Relaxed structures from a DFT study of the Ni vacancy on Ni/Si-terminated δ-Ni2Si(101)

They can include metastable forms and reference structures, such as a clean host or a free molecule. Learned potentials proposed many of the starting structures, and made any amorphous part.

The clean face (19 Ni and 9 Si atoms), relaxed in r2SCAN with the first 12 atoms held:
28
Lattice="3.6976 0 0 0 8.5699 0 0 0 24" pbc="T T F"
Ni 2.773 2.669 6.5
Ni 0.924 4.616 6.584
Ni 2.773 0.09 6.927
Si 0.924 6.927 7.201
Si 2.773 4.425 7.971
Ni 0.924 2.692 8.246
Ni 2.773 6.736 8.588
Ni 0.924 0.113 8.673
Si 2.773 1.451 8.894
Ni 0.924 5.085 9.156
Ni 2.773 3.429 10.05
Si 0.924 7.063 10.312
Ni 2.773 8.42 10.506
Ni 0.924 1.775 10.587
Ni 2.773 5.881 11.091
Si 0.924 4.107 11.242
Si 2.773 1.574 11.973
Ni 0.924 8.352 12.242
Ni 2.773 3.868 12.633
Ni 0.924 5.669 12.892
Ni 0.924 2.269 13.124
Si 2.773 7.041 13.193
Ni 2.773 0.563 13.991
Ni 0.924 7.494 14.596
Si 0.924 4.115 14.664
Ni 2.773 5.373 14.676
Ni 2.773 2.781 14.915
Si 0.924 1.175 15.139

A slab (76 Ni and 36 Si atoms), relaxed in r2SCAN with the first 48 atoms held:
112
Lattice="7.3951 -8.5699 0 7.3951 8.5699 0 0 0 24" pbc="T T F"
Ni 6.471 -5.901 6.5
Ni 2.773 2.669 6.5
Ni 6.471 2.669 6.5
Ni 10.168 2.669 6.5
Ni 4.622 -3.954 6.584
Ni 8.319 -3.954 6.584
Ni 4.622 4.616 6.584
Ni 8.319 4.616 6.584
Ni 2.773 0.09 6.927
Ni 6.471 0.09 6.927
Ni 10.168 0.09 6.927
Ni 13.866 0.09 6.927
Si 4.622 -1.643 7.201
Si 8.32 -1.643 7.201
Si 12.017 -1.643 7.201
Si 8.32 6.927 7.201
Si 6.471 -4.145 7.971
Si 10.168 -4.145 7.971
Si 6.471 4.425 7.971
Si 10.168 4.425 7.971
Ni 8.32 -5.878 8.246
Ni 4.622 2.692 8.246
Ni 8.32 2.692 8.246
Ni 12.017 2.692 8.246
Ni 2.773 -1.834 8.588
Ni 6.471 -1.834 8.588
Ni 10.168 -1.834 8.588
Ni 6.471 6.736 8.588
Ni 0.924 0.113 8.673
Ni 4.622 0.113 8.673
Ni 8.32 0.113 8.673
Ni 12.017 0.113 8.673
Si 6.471 -7.119 8.894
Si 2.773 1.451 8.894
Si 6.471 1.451 8.894
Si 10.168 1.451 8.894
Ni 4.622 -3.485 9.156
Ni 8.32 -3.485 9.156
Ni 4.622 5.085 9.156
Ni 8.32 5.085 9.156
Ni 6.471 -5.141 10.05
Ni 10.168 -5.141 10.05
Ni 6.471 3.429 10.05
Ni 10.168 3.429 10.05
Si 4.622 -1.507 10.312
Si 8.319 -1.507 10.312
Si 12.017 -1.507 10.312
Si 8.32 7.063 10.312
Ni 2.773 -0.15 10.506
Ni 6.471 -0.15 10.506
Ni 10.168 -0.15 10.506
Ni 13.866 -0.15 10.506
Ni 8.32 -6.795 10.587
Ni 4.622 1.774 10.587
Ni 8.319 1.774 10.587
Ni 12.017 1.775 10.587
Ni 2.773 -2.688 11.091
Ni 6.471 -2.688 11.091
Ni 10.168 -2.688 11.091
Ni 6.471 5.882 11.091
Si 4.622 -4.462 11.242
Si 8.319 -4.462 11.242
Si 4.622 4.108 11.242
Si 8.32 4.108 11.242
Si 6.471 -6.996 11.973
Si 2.773 1.574 11.973
Si 6.471 1.574 11.973
Si 10.168 1.574 11.973
Ni 0.924 -0.218 12.242
Ni 4.622 -0.218 12.242
Ni 8.32 -0.218 12.242
Ni 12.017 -0.218 12.242
Ni 6.471 -4.702 12.633
Ni 10.168 -4.702 12.633
Ni 6.471 3.868 12.633
Ni 10.168 3.868 12.633
Ni 4.622 -2.901 12.892
Ni 8.32 -2.901 12.892
Ni 12.017 -2.901 12.892
Ni 8.32 5.669 12.892
Ni 8.32 -6.301 13.123
Ni 4.622 2.269 13.123
Ni 8.319 2.269 13.123
Ni 12.017 2.269 13.123
Si 2.773 -1.529 13.193
Si 6.471 -1.529 13.193
Si 10.168 -1.529 13.193
Si 6.471 7.041 13.193
Ni 2.773 0.563 13.992
Ni 6.471 0.563 13.992
Ni 10.168 0.563 13.992
Ni 13.866 0.563 13.992
Ni 4.622 -1.076 14.597
Ni 8.319 -1.076 14.597
Ni 12.017 -1.076 14.597
Ni 8.32 7.494 14.597
Si 4.622 -4.455 14.664
Si 8.32 -4.455 14.664
Ni 2.773 -3.197 14.676
Ni 6.471 -3.197 14.676
Ni 10.168 -3.197 14.676
Si 4.622 4.115 14.664
Si 8.32 4.115 14.664
Ni 6.471 5.373 14.676
Ni 6.471 -5.789 14.915
Ni 2.773 2.781 14.915
Ni 6.471 2.781 14.915
Ni 10.168 2.781 14.915
Si 8.32 -7.395 15.139
Si 4.622 1.175 15.139
Si 8.32 1.175 15.139
Si 12.017 1.175 15.139

A slab (75 Ni and 36 Si atoms), relaxed in r2SCAN with the first 48 atoms held:
111
Lattice="7.3951 -8.5699 0 7.3951 8.5699 0 0 0 24" pbc="T T F"
Ni 6.471 -5.901 6.5
Ni 2.773 2.669 6.5
Ni 6.471 2.669 6.5
Ni 10.168 2.669 6.5
Ni 4.622 -3.954 6.584
Ni 8.319 -3.954 6.584
Ni 4.622 4.616 6.584
Ni 8.319 4.616 6.584
Ni 2.773 0.09 6.927
Ni 6.471 0.09 6.927
Ni 10.168 0.09 6.927
Ni 13.866 0.09 6.927
Si 4.622 -1.643 7.201
Si 8.32 -1.643 7.201
Si 12.017 -1.643 7.201
Si 8.32 6.927 7.201
Si 6.471 -4.145 7.971
Si 10.168 -4.145 7.971
Si 6.471 4.425 7.971
Si 10.168 4.425 7.971
Ni 8.32 -5.878 8.246
Ni 4.622 2.692 8.246
Ni 8.32 2.692 8.246
Ni 12.017 2.692 8.246
Ni 2.773 -1.834 8.588
Ni 6.471 -1.834 8.588
Ni 10.168 -1.834 8.588
Ni 6.471 6.736 8.588
Ni 0.924 0.113 8.673
Ni 4.622 0.113 8.673
Ni 8.32 0.113 8.673
Ni 12.017 0.113 8.673
Si 6.471 -7.119 8.894
Si 2.773 1.451 8.894
Si 6.471 1.451 8.894
Si 10.168 1.451 8.894
Ni 4.622 -3.485 9.156
Ni 8.32 -3.485 9.156
Ni 4.622 5.085 9.156
Ni 8.32 5.085 9.156
Ni 6.471 -5.141 10.05
Ni 10.168 -5.141 10.05
Ni 6.471 3.429 10.05
Ni 10.168 3.429 10.05
Si 4.622 -1.507 10.312
Si 8.319 -1.507 10.312
Si 12.017 -1.507 10.312
Si 8.32 7.063 10.312
Ni 2.777 -0.151 10.508
Ni 6.474 -0.153 10.518
Ni 10.166 -0.153 10.518
Ni 13.862 -0.151 10.508
Ni 8.319 -6.796 10.58
Ni 4.629 1.774 10.587
Ni 8.32 1.763 10.592
Ni 12.01 1.774 10.587
Ni 2.769 -2.692 11.078
Ni 6.469 -2.695 11.065
Ni 10.17 -2.695 11.065
Ni 6.475 5.878 11.078
Si 4.624 -4.471 11.238
Si 8.32 -4.442 11.235
Si 4.62 4.099 11.238
Si 8.319 4.099 11.239
Si 6.472 -6.988 11.964
Si 2.772 1.582 11.964
Si 6.46 1.552 12.005
Si 10.178 1.553 12.005
Ni 0.924 -0.216 12.237
Ni 4.631 -0.181 12.256
Ni 8.319 -0.248 12.289
Ni 12.008 -0.181 12.256
Ni 6.508 -4.675 12.616
Ni 10.132 -4.675 12.616
Ni 6.469 3.871 12.625
Ni 10.17 3.871 12.625
Ni 4.618 -2.883 12.853
Ni 12.021 -2.883 12.854
Ni 8.319 -2.804 12.867
Ni 8.319 5.673 12.882
Ni 8.319 -6.317 13.109
Ni 4.598 2.316 13.107
Ni 8.32 2.279 13.075
Ni 12.042 2.316 13.107
Si 2.771 -1.518 13.175
Si 6.473 -1.488 13.153
Si 10.166 -1.489 13.153
Si 6.473 7.051 13.175
Ni 2.772 0.566 13.987
Ni 6.607 0.573 14.049
Ni 10.032 0.573 14.048
Ni 13.867 0.567 13.987
Si 8.32 -4.456 14.564
Ni 6.467 -3.184 14.611
Ni 10.172 -3.184 14.611
Ni 0.924 -1.066 14.588
Ni 4.653 -1.093 14.572
Ni 11.987 -1.093 14.572
Si 4.641 -4.396 14.654
Ni 2.761 -3.184 14.659
Si 8.32 4.099 14.655
Si 4.603 4.174 14.654
Ni 6.483 5.386 14.659
Ni 6.464 -5.78 14.895
Ni 2.78 2.79 14.894
Ni 6.384 2.8 14.911
Ni 10.255 2.8 14.91
Si 8.32 -7.377 15.138
Si 4.664 1.128 15.066
Si 11.975 1.128 15.066
Si 8.319 1.601 15.238

A slab (75 Ni and 36 Si atoms), relaxed in r2SCAN with the first 48 atoms held:
111
Lattice="7.3951 -8.5699 0 7.3951 8.5699 0 0 0 24" pbc="T T F"
Ni 6.471 -5.901 6.5
Ni 2.773 2.669 6.5
Ni 6.471 2.669 6.5
Ni 10.168 2.669 6.5
Ni 4.622 -3.954 6.584
Ni 8.319 -3.954 6.584
Ni 4.622 4.616 6.584
Ni 8.319 4.616 6.584
Ni 2.773 0.09 6.927
Ni 6.471 0.09 6.927
Ni 10.168 0.09 6.927
Ni 13.866 0.09 6.927
Si 4.622 -1.643 7.201
Si 8.32 -1.643 7.201
Si 12.017 -1.643 7.201
Si 8.32 6.927 7.201
Si 6.471 -4.145 7.971
Si 10.168 -4.145 7.971
Si 6.471 4.425 7.971
Si 10.168 4.425 7.971
Ni 8.32 -5.878 8.246
Ni 4.622 2.692 8.246
Ni 8.32 2.692 8.246
Ni 12.017 2.692 8.246
Ni 2.773 -1.834 8.588
Ni 6.471 -1.834 8.588
Ni 10.168 -1.834 8.588
Ni 6.471 6.736 8.588
Ni 0.924 0.113 8.673
Ni 4.622 0.113 8.673
Ni 8.32 0.113 8.673
Ni 12.017 0.113 8.673
Si 6.471 -7.119 8.894
Si 2.773 1.451 8.894
Si 6.471 1.451 8.894
Si 10.168 1.451 8.894
Ni 4.622 -3.485 9.156
Ni 8.32 -3.485 9.156
Ni 4.622 5.085 9.156
Ni 8.32 5.085 9.156
Ni 6.471 -5.141 10.05
Ni 10.168 -5.141 10.05
Ni 6.471 3.429 10.05
Ni 10.168 3.429 10.05
Si 4.622 -1.507 10.312
Si 8.319 -1.507 10.312
Si 12.017 -1.507 10.312
Si 8.32 7.063 10.312
Ni 2.773 -0.151 10.504
Ni 6.473 -0.152 10.508
Ni 13.864 -0.152 10.508
Ni 10.168 -0.148 10.495
Ni 8.32 -6.792 10.576
Ni 4.621 1.778 10.576
Ni 8.329 1.774 10.587
Ni 12.008 1.774 10.587
Ni 2.773 -2.687 11.097
Ni 6.454 -2.694 11.072
Ni 10.168 -2.69 11.111
Ni 6.487 5.876 11.072
Si 4.62 -4.464 11.24
Si 8.321 4.106 11.24
Si 8.339 -4.457 11.253
Si 4.602 4.112 11.253
Si 2.773 1.601 11.946
Si 6.471 -6.985 11.955
Si 10.168 1.54 12.001
Si 6.471 1.585 11.955
Ni 0.93 -0.217 12.236
Ni 4.616 -0.217 12.236
Ni 8.334 -0.214 12.243
Ni 12.002 -0.214 12.242
Ni 6.485 -4.696 12.619
Ni 6.456 3.874 12.62
Ni 10.168 3.859 12.622
Ni 10.168 -4.622 12.761
Ni 4.626 -2.916 12.904
Ni 8.31 -2.846 12.863
Ni 12.027 -2.846 12.862
Ni 8.315 5.654 12.904
Ni 8.335 -6.304 13.1
Ni 4.607 2.266 13.1
Ni 8.312 2.277 13.116
Ni 12.024 2.277 13.115
Si 2.773 -1.538 13.196
Si 6.451 -1.511 13.172
Si 6.491 7.06 13.172
Si 10.168 -1.64 13.35
Ni 10.168 0.522 14.018
Ni 2.773 0.568 13.964
Ni 6.45 0.592 13.975
Ni 13.886 0.592 13.975
Si 8.382 -4.411 14.538
Si 4.56 4.16 14.538
Ni 0.927 -1.07 14.59
Ni 4.619 -1.07 14.59
Ni 8.254 -1.036 14.588
Ni 12.082 -1.036 14.588
Si 4.646 -4.458 14.685
Ni 6.509 -3.186 14.655
Si 8.296 4.112 14.685
Ni 6.433 5.384 14.655
Ni 10.168 5.35 14.667
Ni 6.519 -5.766 14.908
Ni 2.773 2.79 14.925
Ni 6.422 2.804 14.908
Ni 10.168 2.775 14.894
Si 8.33 -7.395 15.133
Si 4.612 1.175 15.133
Si 8.309 1.206 15.13
Si 12.027 1.206 15.13

A slab (75 Ni and 36 Si atoms), relaxed in r2SCAN with the first 48 atoms held:
111
Lattice="7.3951 -8.5699 0 7.3951 8.5699 0 0 0 24" pbc="T T F"
Ni 6.471 -5.901 6.5
Ni 2.773 2.669 6.5
Ni 6.471 2.669 6.5
Ni 10.168 2.669 6.5
Ni 4.622 -3.954 6.584
Ni 8.319 -3.954 6.584
Ni 4.622 4.616 6.584
Ni 8.319 4.616 6.584
Ni 2.773 0.09 6.927
Ni 6.471 0.09 6.927
Ni 10.168 0.09 6.927
Ni 13.866 0.09 6.927
Si 4.622 -1.643 7.201
Si 8.32 -1.643 7.201
Si 12.017 -1.643 7.201
Si 8.32 6.927 7.201
Si 6.471 -4.145 7.971
Si 10.168 -4.145 7.971
Si 6.471 4.425 7.971
Si 10.168 4.425 7.971
Ni 8.32 -5.878 8.246
Ni 4.622 2.692 8.246
Ni 8.32 2.692 8.246
Ni 12.017 2.692 8.246
Ni 2.773 -1.834 8.588
Ni 6.471 -1.834 8.588
Ni 10.168 -1.834 8.588
Ni 6.471 6.736 8.588
Ni 0.924 0.113 8.673
Ni 4.622 0.113 8.673
Ni 8.32 0.113 8.673
Ni 12.017 0.113 8.673
Si 6.471 -7.119 8.894
Si 2.773 1.451 8.894
Si 6.471 1.451 8.894
Si 10.168 1.451 8.894
Ni 4.622 -3.485 9.156
Ni 8.32 -3.485 9.156
Ni 4.622 5.085 9.156
Ni 8.32 5.085 9.156
Ni 6.471 -5.141 10.05
Ni 10.168 -5.141 10.05
Ni 6.471 3.429 10.05
Ni 10.168 3.429 10.05
Si 4.622 -1.507 10.312
Si 8.319 -1.507 10.312
Si 12.017 -1.507 10.312
Si 8.32 7.063 10.312
Ni 2.773 -0.144 10.507
Ni 6.468 -0.15 10.511
Ni 10.168 -0.149 10.502
Ni 13.869 -0.15 10.511
Ni 8.333 -6.797 10.59
Ni 4.608 1.773 10.59
Ni 8.325 1.78 10.581
Ni 12.012 1.78 10.581
Ni 2.773 -2.671 11.108
Ni 6.457 -2.695 11.071
Ni 10.168 -2.713 11.056
Ni 6.485 5.875 11.071
Si 4.62 -4.453 11.246
Si 8.333 -4.475 11.242
Si 4.609 4.095 11.243
Si 8.322 4.117 11.246
Si 6.472 -6.97 11.948
Si 6.47 1.6 11.948
Si 2.773 1.549 12.018
Si 10.168 1.591 11.97
Ni 0.941 -0.218 12.249
Ni 4.605 -0.218 12.249
Ni 8.332 -0.192 12.225
Ni 12.005 -0.192 12.225
Ni 6.495 -4.694 12.623
Ni 6.447 3.875 12.623
Ni 10.168 3.878 12.633
Ni 10.168 -4.711 12.712
Ni 8.329 -2.838 12.818
Ni 12.008 -2.838 12.818
Ni 4.622 -2.899 12.901
Ni 8.32 5.671 12.901
Si 10.168 -1.475 13.137
Ni 8.308 2.295 13.118
Ni 12.029 2.295 13.118
Ni 8.322 -6.339 13.15
Si 2.773 -1.486 13.228
Si 6.47 -1.525 13.171
Ni 4.62 2.231 13.151
Si 6.471 7.045 13.171
Ni 6.509 0.561 13.944
Ni 13.828 0.561 13.944
Ni 10.168 0.6 13.99
Ni 2.773 0.641 14.096
Si 8.357 -4.445 14.501
Si 4.584 4.125 14.501
Ni 10.168 -3.133 14.639
Ni 4.637 -1.08 14.596
Ni 8.336 -1.051 14.572
Ni 12.001 -1.051 14.573
Ni 8.305 7.49 14.596
Si 4.648 -4.449 14.685
Ni 2.773 -3.195 14.671
Ni 6.506 -3.187 14.656
Si 8.293 4.121 14.685
Ni 6.436 5.383 14.656
Ni 6.536 -5.791 14.914
Ni 6.406 2.779 14.914
Ni 10.168 2.807 14.915
Si 8.228 -7.449 15.148
Si 4.714 1.121 15.148
Si 8.315 1.212 15.138
Si 12.022 1.212 15.138

A slab (75 Ni and 36 Si atoms), relaxed in r2SCAN with the first 48 atoms held:
111
Lattice="7.3951 -8.5699 0 7.3951 8.5699 0 0 0 24" pbc="T T F"
Ni 6.471 -5.901 6.5
Ni 2.773 2.669 6.5
Ni 6.471 2.669 6.5
Ni 10.168 2.669 6.5
Ni 4.622 -3.954 6.584
Ni 8.319 -3.954 6.584
Ni 4.622 4.616 6.584
Ni 8.319 4.616 6.584
Ni 2.773 0.09 6.927
Ni 6.471 0.09 6.927
Ni 10.168 0.09 6.927
Ni 13.866 0.09 6.927
Si 4.622 -1.643 7.201
Si 8.32 -1.643 7.201
Si 12.017 -1.643 7.201
Si 8.32 6.927 7.201
Si 6.471 -4.145 7.971
Si 10.168 -4.145 7.971
Si 6.471 4.425 7.971
Si 10.168 4.425 7.971
Ni 8.32 -5.878 8.246
Ni 4.622 2.692 8.246
Ni 8.32 2.692 8.246
Ni 12.017 2.692 8.246
Ni 2.773 -1.834 8.588
Ni 6.471 -1.834 8.588
Ni 10.168 -1.834 8.588
Ni 6.471 6.736 8.588
Ni 0.924 0.113 8.673
Ni 4.622 0.113 8.673
Ni 8.32 0.113 8.673
Ni 12.017 0.113 8.673
Si 6.471 -7.119 8.894
Si 2.773 1.451 8.894
Si 6.471 1.451 8.894
Si 10.168 1.451 8.894
Ni 4.622 -3.485 9.156
Ni 8.32 -3.485 9.156
Ni 4.622 5.085 9.156
Ni 8.32 5.085 9.156
Ni 6.471 -5.141 10.05
Ni 10.168 -5.141 10.05
Ni 6.471 3.429 10.05
Ni 10.168 3.429 10.05
Si 4.622 -1.507 10.312
Si 8.319 -1.507 10.312
Si 12.017 -1.507 10.312
Si 8.32 7.063 10.312
Ni 6.462 -0.155 10.519
Ni 10.168 -0.152 10.501
Ni 13.875 -0.155 10.52
Ni 8.349 -6.803 10.609
Ni 2.773 -0.135 10.557
Ni 4.593 1.767 10.609
Ni 8.323 1.766 10.584
Ni 12.014 1.766 10.584
Ni 2.773 -2.698 11.047
Ni 6.488 -2.699 11.052
Ni 10.168 -2.686 11.085
Ni 6.454 5.871 11.052
Si 4.614 -4.48 11.218
Si 8.315 -4.481 11.232
Si 4.626 4.089 11.232
Si 8.327 4.09 11.218
Si 6.452 -7.003 11.978
Si 10.168 1.548 11.986
Si 6.489 1.568 11.977
Ni 8.327 -0.214 12.247
Ni 12.01 -0.214 12.247
Si 2.773 1.48 12.206
Ni 0.962 -0.179 12.3
Ni 4.585 -0.178 12.299
Ni 6.426 -4.668 12.608
Ni 10.168 -4.725 12.577
Ni 6.516 3.903 12.608
Ni 10.168 3.875 12.608
Ni 4.6 -2.855 12.783
Ni 8.341 5.715 12.783
Ni 8.336 -2.916 12.872
Ni 12 -2.916 12.872
Ni 8.249 -6.248 13.101
Si 6.492 -1.53 13.131
Ni 4.692 2.323 13.1
Ni 8.333 2.265 13.115
Ni 12.004 2.264 13.116
Si 6.45 7.039 13.132
Si 10.168 -1.537 13.225
Si 2.773 -1.364 13.216
Ni 6.401 0.548 14.017
Ni 13.935 0.547 14.018
Ni 10.168 0.559 14.031
Si 8.314 -4.497 14.645
Si 4.609 -4.38 14.593
Ni 10.168 -3.278 14.641
Ni 6.493 -3.185 14.634
Ni 2.773 -3.135 14.579
Ni 4.656 -1.276 14.595
Ni 8.29 -1.093 14.584
Ni 12.047 -1.093 14.584
Si 4.627 4.073 14.645
Si 8.332 4.191 14.594
Ni 6.448 5.385 14.634
Ni 8.285 7.292 14.596
Ni 2.773 2.59 14.724
Ni 6.377 -5.751 14.849
Si 1.296 0.863 14.769
Si 4.251 0.865 14.77
Ni 6.564 2.82 14.849
Ni 10.168 2.823 14.873
Si 12.056 1.149 15.119
Si 8.281 1.15 15.119

A slab (75 Ni and 36 Si atoms), relaxed in r2SCAN with the first 48 atoms held:
111
Lattice="7.3951 -8.5699 0 7.3951 8.5699 0 0 0 24" pbc="T T F"
Ni 6.471 -5.901 6.5
Ni 2.773 2.669 6.5
Ni 6.471 2.669 6.5
Ni 10.168 2.669 6.5
Ni 4.622 -3.954 6.584
Ni 8.319 -3.954 6.584
Ni 4.622 4.616 6.584
Ni 8.319 4.616 6.584
Ni 2.773 0.09 6.927
Ni 6.471 0.09 6.927
Ni 10.168 0.09 6.927
Ni 13.866 0.09 6.927
Si 4.622 -1.643 7.201
Si 8.32 -1.643 7.201
Si 12.017 -1.643 7.201
Si 8.32 6.927 7.201
Si 6.471 -4.145 7.971
Si 10.168 -4.145 7.971
Si 6.471 4.425 7.971
Si 10.168 4.425 7.971
Ni 8.32 -5.878 8.246
Ni 4.622 2.692 8.246
Ni 8.32 2.692 8.246
Ni 12.017 2.692 8.246
Ni 2.773 -1.834 8.588
Ni 6.471 -1.834 8.588
Ni 10.168 -1.834 8.588
Ni 6.471 6.736 8.588
Ni 0.924 0.113 8.673
Ni 4.622 0.113 8.673
Ni 8.32 0.113 8.673
Ni 12.017 0.113 8.673
Si 6.471 -7.119 8.894
Si 2.773 1.451 8.894
Si 6.471 1.451 8.894
Si 10.168 1.451 8.894
Ni 4.622 -3.485 9.156
Ni 8.32 -3.485 9.156
Ni 4.622 5.085 9.156
Ni 8.32 5.085 9.156
Ni 6.471 -5.141 10.05
Ni 10.168 -5.141 10.05
Ni 6.471 3.429 10.05
Ni 10.168 3.429 10.05
Si 4.622 -1.507 10.312
Si 8.319 -1.507 10.312
Si 12.017 -1.507 10.312
Si 8.32 7.063 10.312
Ni 6.462 -0.155 10.519
Ni 10.168 -0.153 10.501
Ni 13.875 -0.154 10.52
Ni 8.349 -6.803 10.61
Ni 2.773 -0.134 10.557
Ni 4.593 1.766 10.61
Ni 8.323 1.766 10.584
Ni 12.014 1.766 10.584
Ni 2.774 -2.698 11.05
Ni 6.487 -2.698 11.053
Ni 10.168 -2.687 11.086
Ni 6.454 5.871 11.052
Si 4.614 -4.481 11.219
Si 8.315 -4.481 11.232
Si 4.627 4.089 11.232
Si 8.327 4.09 11.218
Si 6.452 -7.003 11.978
Si 10.168 1.547 11.987
Si 6.489 1.566 11.977
Ni 8.326 -0.215 12.247
Ni 12.01 -0.215 12.247
Si 2.774 1.48 12.205
Ni 0.962 -0.181 12.299
Ni 4.584 -0.181 12.301
Ni 6.427 -4.67 12.608
Ni 10.169 -4.726 12.578
Ni 6.515 3.901 12.609
Ni 10.168 3.874 12.608
Ni 4.601 -2.858 12.787
Ni 8.341 5.713 12.786
Ni 8.336 -2.917 12.873
Ni 12 -2.916 12.872
Ni 8.25 -6.25 13.101
Si 6.491 -1.532 13.134
Ni 4.693 2.32 13.102
Ni 8.332 2.264 13.116
Ni 12.004 2.264 13.117
Si 6.45 7.038 13.132
Si 10.168 -1.538 13.226
Si 2.773 -1.368 13.216
Ni 6.402 0.546 14.018
Ni 13.935 0.546 14.017
Ni 10.168 0.557 14.031
Si 8.315 -4.498 14.646
Si 4.609 -4.383 14.596
Ni 10.169 -3.28 14.643
Ni 6.494 -3.189 14.635
Ni 2.773 -3.137 14.583
Ni 4.654 -1.277 14.597
Ni 8.289 -1.093 14.586
Ni 12.047 -1.094 14.585
Si 4.628 4.073 14.645
Si 8.332 4.188 14.595
Ni 6.449 5.383 14.635
Ni 8.287 7.294 14.596
Ni 2.774 2.588 14.724
Si 1.291 0.867 14.775
Si 4.253 0.864 14.773
Ni 6.379 -5.753 14.851
Ni 6.564 2.817 14.85
Ni 10.168 2.82 14.875
Si 8.281 1.15 15.12
Si 12.056 1.149 15.12
